Relaxed crystal structures

PbFeO(BO3) (Pnma), relaxed in r2SCAN:
{"group": "Pnma", "cell": {"a": 7.067, "b": 5.976, "c": 8.374}, "sites": [["Pb", "4c", -0.0666, 0.25, 0.3561], ["Fe", "4a", 0, 0, 0], ["B", "4c", 0.2198, 0.25, 0.7333], ["O", "4c", 0.1025, 0.25, 0.1146], ["O", "4c", 0.8167, 0.25, 0.9092], ["O", "8d", 0.169, 0.0501, 0.8045]]}

PbCrO(BO3) (Pnma), relaxed in r2SCAN:
{"group": "Pnma", "cell": {"a": 7.085, "b": 5.948, "c": 8.091}, "sites": [["Pb", "4c", -0.07, 0.25, 0.3654], ["Cr", "4a", 0, 0, 0], ["B", "4c", 0.2243, 0.25, 0.7356], ["O", "4c", 0.1029, 0.25, 0.1228], ["O", "4c", 0.8317, 0.25, 0.9075], ["O", "8d", 0.1696, 0.0494, 0.8058]]}

PbMoO(BO3) (Pmc21), relaxed in r2SCAN:
{"group": "Pmc2_1", "cell": {"a": 5.766, "b": 8.943, "c": 7.102}, "sites": [["Pb", "2a", 0, 0.0945, 0], ["Pb", "2b", 0.5, 0.3885, 0.1103], ["Mo", "4c", 0.2765, 0.2559, 0.5667], ["B", "2a", 0, 0.486, 0.2848], ["B", "2b", 0.5, 0.002, 0.841], ["O", "2a", 0, 0.1344, 0.6719], ["O", "2a", 0, 0.3543, 0.389], ["O", "2b", 0.5, 0.1385, 0.7524], ["O", "2b", 0.5, 0.3948, 0.4343], ["O", "4c", 0.207, 0.4489, 0.7304], ["O", "4c", 0.2942, 0.0653, 0.3891]]}

PbScO(BO3) (Pnma), no spin, relaxed in r2SCAN:
{"group": "Pnma", "cell": {"a": 7.336, "b": 6.27, "c": 8.283}, "sites": [["Pb", "4c", 0.0771, 0.25, 0.3615], ["Sc", "4a", 0, 0, 0], ["B", "4c", 0.2887, 0.25, 0.7804], ["O", "4c", 0.1832, 0.25, 0.9184], ["O", "4c", 0.3949, 0.25, 0.3725], ["O", "8d", 0.1565, 0.5605, 0.2103]]}

PbVO(BO3) (Pnma), relaxed in r2SCAN:
{"group": "Pnma", "cell": {"a": 7.201, "b": 5.959, "c": 8.242}, "sites": [["Pb", "4c", -0.0778, 0.25, 0.3609], ["V", "4a", 0, 0, 0], ["B", "4c", 0.2217, 0.25, 0.7332], ["O", "4c", 0.1032, 0.25, 0.1189], ["O", "4c", 0.8244, 0.25, 0.907], ["O", "8d", 0.1687, 0.0502, 0.8051]]}

PbRuO(BO3) (Pnma), relaxed in r2SCAN:
{"group": "Pnma", "cell": {"a": 7.123, "b": 6.039, "c": 8.259}, "sites": [["Pb", "4c", -0.076, 0.25, 0.3671], ["Ru", "4a", 0, 0, 0], ["B", "4c", 0.2196, 0.25, 0.7315], ["O", "4c", 0.1022, 0.25, 0.1307], ["O", "4c", 0.8208, 0.25, 0.9112], ["O", "8d", 0.1698, 0.0507, 0.8004]]}

PbFeO(BO3) (Pnma), relaxed in r2SCAN:
{"group": "Pnma", "cell": {"a": 7.656, "b": 5.29, "c": 9.115}, "sites": [["Pb", "4c", 0.2946, 0.75, 0.0265], ["Fe", "4c", 0.129, 0.25, 0.905], ["B", "4c", 0.1912, 0.75, 0.6872], ["O", "4a", 0, 0, 0], ["O", "4c", 0.3342, 0.25, 0.0334], ["O", "8d", 0.2058, 0.5182, 0.7537]]}

PbFeO(BO3) (Pnma), relaxed in HSE06:
{"group": "Pnma", "cell": {"a": 7.811, "b": 5.28, "c": 9.119}, "sites": [["Pb", "4c", 0.2876, 0.75, 0.0295], ["Fe", "4c", 0.1298, 0.25, 0.9071], ["B", "4c", 0.1938, 0.75, 0.6899], ["O", "4a", 0, 0, 0], ["O", "4c", 0.3282, 0.25, 0.0367], ["O", "8d", 0.2069, 0.5183, 0.7568]]}

CrSnO(BO3) (Pnma), relaxed in r2SCAN:
{"group": "Pnma", "cell": {"a": 7.26, "b": 5.852, "c": 7.888}, "sites": [["Sn", "4c", -0.0922, 0.25, 0.3609], ["Cr", "4a", 0, 0, 0], ["B", "4c", 0.2212, 0.25, 0.7301], ["O", "4c", 0.1022, 0.25, 0.1322], ["O", "4c", 0.8363, 0.25, 0.9084], ["O", "8d", 0.1622, 0.0463, 0.7994]]}

ScVBO4 (Pnma), relaxed in r2SCAN:
{"group": "Pnma", "cell": {"a": 10.15, "b": 5.922, "c": 4.599}, "sites": [["Sc", "4c", 0.2211, 0.25, 0.4903], ["V", "4a", 0, 0, 0], ["B", "4c", 0.4043, 0.25, 0.9276], ["O", "4c", 0.0404, 0.25, 0.6919], ["O", "4c", 0.3994, 0.25, 0.2402], ["O", "8d", 0.1629, 0.5509, 0.2883]]}

AlVBO4 (Pnma), relaxed in r2SCAN:
{"group": "Pnma", "cell": {"a": 9.599, "b": 5.526, "c": 4.508}, "sites": [["Al", "4c", 0.2211, 0.25, 0.4904], ["V", "4a", 0, 0, 0], ["B", "4c", 0.3965, 0.25, 0.9377], ["O", "4c", 0.0457, 0.25, 0.6647], ["O", "4c", 0.3844, 0.25, 0.254], ["O", "8d", 0.174, 0.5424, 0.2826]]}

ScVBO4 (Pnma), relaxed in HSE06:
{"group": "Pnma", "cell": {"a": 10.148, "b": 5.925, "c": 4.59}, "sites": [["Sc", "4c", 0.2208, 0.25, 0.4915], ["V", "4a", 0, 0, 0], ["B", "4c", 0.4038, 0.25, 0.9276], ["O", "4c", 0.0398, 0.25, 0.691], ["O", "4c", 0.3983, 0.25, 0.2406], ["O", "8d", 0.1636, 0.5515, 0.2883]]}

ScVBO4 (Pnma), relaxed in r2SCAN:
{"group": "Pnma", "cell": {"a": 9.439, "b": 3.218, "c": 9.658}, "sites": [["Sc", "4c", 0.1219, 0.25, 0.5736], ["V", "4c", 0.1073, 0.25, 0.1967], ["B", "4c", 0.165, 0.25, 0.8761], ["O", "4c", 0.0231, 0.25, 0.8621], ["O", "4c", 0.2496, 0.25, 0.7571], ["O", "4c", 0.2318, 0.25, 0.0045], ["O", "4c", 0.0056, 0.25, 0.3877]]}

ScVBO4 (Pnma), relaxed in r2SCAN:
{"group": "Pnma", "cell": {"a": 9.983, "b": 6.164, "c": 4.535}, "sites": [["V", "4c", 0.2244, 0.25, 0.4809], ["Sc", "4a", 0, 0, 0], ["B", "4c", 0.4015, 0.25, 0.9198], ["O", "4c", 0.0444, 0.25, 0.7118], ["O", "4c", 0.4086, 0.25, 0.2378], ["O", "8d", 0.1638, 0.5558, 0.2862]]}

ScVBO4 (Pnma), relaxed in r2SCAN:
{"group": "Pnma", "cell": {"a": 9.272, "b": 3.25, "c": 9.675}, "sites": [["V", "4c", 0.1179, 0.25, 0.5593], ["Sc", "4c", 0.1078, 0.25, 0.2], ["B", "4c", 0.1645, 0.25, 0.8778], ["O", "4c", 0.0168, 0.25, 0.8708], ["O", "4c", 0.2434, 0.25, 0.7545], ["O", "4c", 0.2326, 0.25, 0.0033], ["O", "4c", 0.004, 0.25, 0.3756]]}
